Relaxed structures: Fm-3m Al(110) on F-43m GaAs(110)

2 cells of Al(110) on 1 of GaAs(110), with [001] along [1-10]; the film is strained by +0.4% and +0.4% in the plane and −0.1% along its normal. The learned potential PET-MAD placed the film on the substrate, for up to three pairs of terminations. DFT then relaxed up to 6 Å on each side of the interface, with the rest of the substrate held and the rest of the film rigid, and the same atoms of each slab alone.

The interface (Al18As12Ga12), relaxed in r2SCAN+rVV10:
42
Lattice="3.9949 0 0 0 5.6497 0 0 0 50.4" pbc="T T F"
As 3.987 1.229 7.407
Ga 1.99 2.421 8.076
Ga 3.994 0.015 9.56
As 1.995 4.246 9.66
As 3.994 1.387 11.626
Ga 1.997 2.811 11.658
Ga 0 0 13.639
As 1.998 4.237 13.639
As 0 1.412 15.637
Ga 1.998 2.825 15.637
Ga 0 0 17.634
As 1.998 4.237 17.634
As 0 1.412 19.632
Ga 1.998 2.825 19.632
Ga 0 0 21.629
As 1.998 4.237 21.629
As 0 1.412 23.627
Ga 1.998 2.825 23.627
As 1.994 4.235 25.62
Ga 3.992 5.641 25.619
As 3.977 1.41 27.612
Ga 1.983 2.804 27.601
Ga 0.023 0.057 29.646
As 2.013 4.213 29.593
Al 1.092 3.646 31.845
Al 0.939 0.926 31.899
Al 3.015 2.311 33.227
Al 3.008 5.106 33.205
Al 1.005 0.881 34.683
Al 1.001 3.7 34.715
Al 3.001 2.278 36.107
Al 3 5.125 36.087
Al 1.013 0.87 37.581
Al 1.013 3.695 37.581
Al 3.009 2.28 39.016
Al 3.009 5.104 39.016
Al 1.013 0.865 40.382
Al 1.013 3.69 40.382
Al 3.01 2.27 41.849
Al 3.01 5.095 41.849
Al 1.013 0.856 43.155
Al 1.013 3.681 43.155

The strained slab of Fm-3m Al(110) alone (Al18), relaxed in r2SCAN+rVV10:
18
Lattice="3.9949 0 0 0 5.6497 0 0 0 25.6" pbc="T T F"
Al 0.992 0.862 7.151
Al 0.992 3.687 7.151
Al 2.99 2.275 8.44
Al 2.99 5.1 8.44
Al 0.992 0.864 9.921
Al 0.992 3.689 9.921
Al 2.99 2.277 11.316
Al 2.99 5.102 11.316
Al 0.992 0.867 12.794
Al 0.992 3.692 12.794
Al 2.988 2.276 14.228
Al 2.988 5.101 14.228
Al 0.992 0.862 15.594
Al 0.992 3.687 15.594
Al 2.989 2.267 17.061
Al 2.989 5.092 17.061
Al 0.992 0.853 18.368
Al 0.992 3.678 18.368
